Relaxed crystal structures

Nd3O3(BO3) (Cmc21), relaxed in PBE:
{"group": "Cmc2_1", "cell": {"a": 9.071, "b": 11.815, "c": 5.43}, "sites": [["Nd", "4a", 0, 0.1028, 0], ["Nd", "8b", 0.1793, 0.4001, 0.0412], ["B", "4a", 0, 0.2557, 0.5534], ["O", "8b", 0.162, 0.0108, 0.2723], ["O", "4a", 0, 0.4872, 0.7776], ["O", "4a", 0, 0.2636, 0.2946], ["O", "8b", 0.131, 0.2433, 0.6898]]}

TmBO3 (R-3c), relaxed in PBE:
{"group": "R-3c", "cell": {"a": 4.95, "c": 16.435}, "sites": [["Tm", "6b", 0, 0, 0], ["B", "6a", 0, 0, 0.25], ["O", "18e", 0.2803, 0, 0.25]]}

La2ErO3(BO3) (C2/m), relaxed in PBE:
{"group": "C2/m", "cell": {"a": 17.642, "b": 3.788, "c": 12.193, "beta": 132.03}, "sites": [["La", "4i", 0.1221, 0, 0.21], ["La", "4i", 0.1288, 0.5, 0.9353], ["Er", "4i", 0.361, 0.5, 0.3307], ["B", "4i", 0.5648, 0, 0.4069], ["O", "4i", 0.0574, 0, 0.9614], ["O", "4i", 0.2006, 0.5, 0.205], ["O", "4i", 0.3141, 0.5, 0.1221], ["O", "4i", 0.4648, 0, 0.3519], ["O", "4i", 0.5807, 0, 0.3105], ["O", "4i", 0.6464, 0, 0.5609]]}

Tm3O3(BO3) (R-3), relaxed in PBE:
{"group": "R-3", "cell": {"a": 9.417, "c": 9.632}, "sites": [["Tm", "18f", 0.1123, 0.4031, 0.034], ["B", "6c", 0, 0, 0.1333], ["O", "18f", 0.163, 1.0313, 0.1356], ["O", "18f", 0.1393, 0.4433, 0.2638]]}

Tm3O3(BO3) (P21/m), relaxed in PBE:
{"group": "P2_1/m", "cell": {"a": 12.595, "b": 3.607, "c": 5.473, "beta": 96.9}, "sites": [["Tm", "2e", 0.0358, 0.75, 0.2376], ["Tm", "2e", 0.2807, 0.25, 0.1622], ["Tm", "2e", 0.4427, 0.75, 0.7339], ["B", "2e", 0.1879, 0.75, 0.6461], ["O", "2e", 0.0929, 0.25, 0.0783], ["O", "2e", 0.0757, 0.75, 0.6442], ["O", "2e", 0.2554, 0.75, 0.8601], ["O", "2e", 0.2201, 0.75, 0.4073], ["O", "2e", 0.4189, 0.25, 0.9762], ["O", "2e", 0.4088, 0.25, 0.4646]]}
